Relaxed surfaces of AgCuInGaTe4 (I-4)

Miller indices refer to the conventional cell with roughly a = 6.4 Å, c = 12.5 Å. A slab's termination, or an adsorbate's site, needn't be the most stable one. Unless it was free, the lattice is the bulk crystal's, which may come from another functional.

A (110) slab (3 Ag, 3 Cu, 3 Ga, 3 In and 12 Te atoms), relaxed in r2SCAN+rVV10 with the first 8 atoms held:
24
Lattice="7.5566 0 0 -2.3778 7.1728 0 0 0 25.6878" pbc="T T F"
Te 6.221 0.779 11.623
Cu 3.778 0 11.702
In -1.189 3.586 11.702
Te 1.43 4.609 11.781
Te 2.588 0.957 13.764
Ag 0 0 13.914
Ga 2.589 3.586 13.914
Te 5.085 4.415 14.064
Te 1.256 4.342 6.748
Te 6.489 0.944 7.324
Cu -0.734 3.42 7.929
In 1.732 6.735 7.919
Ag 2.316 3.808 9.234
Te 5.098 4.535 9.384
Ga 0.052 0.001 9.498
Te 2.494 0.971 9.689
Te 1.207 4.39 16
In 3.841 0.013 16.107
Te 6.427 1.108 16.208
Cu 6.246 3.738 16.277
Ag 3.061 3.363 17.695
Ga -2.015 6.826 17.737
Te 2.58 0.762 18.49
Te 5.358 4.463 18.563

A (101) slab (3 Ag, 3 Cu, 3 Ga, 3 In and 12 Te atoms), relaxed in r2SCAN+rVV10 with the first 11 atoms held:
24
Lattice="6.2557 0 0 -3.1279 6.8789 0 0 0 30.4604" pbc="T T F"
Te 4.641 1.879 11.562
Cu 0 6.763 12.117
Te 1.402 4.716 12.772
Ga 0 2.612 13.51
Te 1.614 0.604 14.059
In 3.128 5.34 14.903
Te -1.402 3.248 15.647
Ag 3.128 1.19 16.296
Te 1.513 5.914 17.134
Cu 0 3.918 17.689
Te 1.402 1.872 18.343
Te 4.548 0.661 7.24
Te 1.641 3.401 8.255
Ga 0.423 5.63 8.551
In 0.012 1.377 9.301
Te -1.518 6.053 10.178
Ag 2.976 3.905 10.627
Ga 3.119 6.667 19.083
Te -1.563 4.602 19.624
In 3.008 2.507 20.577
Te 4.764 0.35 21.19
Ag 0.332 4.635 21.554
Cu 0.179 1.872 22.143
Te 2.001 3.155 23.08

A (102) slab (5 Ag, 5 Cu, 5 Ga, 5 In and 20 Te atoms), relaxed in r2SCAN+rVV10 with the first 8 atoms held:
40
Lattice="6.2557 0 0 0 17.5122 0 0 0 23.3809" pbc="T T F"
Te 1.614 2.209 11.577
Ga 0 4.287 11.695
Te 1.402 6.517 11.665
Cu 0 8.665 11.695
Ag 0 13.043 11.695
Te 1.726 15.2 11.735
In 0 17.421 11.695
Te 1.513 10.733 11.804
Te 1.54 6.689 6.947
Te 1.988 2.17 7.01
Te 1.55 10.901 7.212
Te 1.756 15.155 7.236
Ag 0.572 0.019 7.917
In 0.561 4.244 7.923
Cu 0.541 13.088 7.937
Ga 0.387 8.738 7.966
Cu 2.953 2.066 9.379
Ag 2.954 6.389 9.354
Te 4.774 13.243 9.399
Ga 3.085 15.317 9.403
Te 4.547 0.011 9.455
In 3.17 10.996 9.531
Te 4.619 4.155 9.6
Te 4.717 8.602 9.636
Te 4.748 8.66 13.78
Te 4.407 13.079 13.761
Te 4.855 4.156 13.913
Ga 3.16 10.712 13.888
In 3.069 6.357 14
Cu 3.054 15.273 13.95
Te 4.598 17.358 13.973
Ag 2.851 2.161 14.082
In 0.455 13.071 15.236
Ga 0.414 0.033 15.507
Cu 0.577 4.177 15.496
Ag 0.535 8.446 15.567
Te 1.804 10.838 16.13
Te 1.691 15.364 16.151
Te 1.77 6.204 16.396
Te 1.502 2.062 16.485
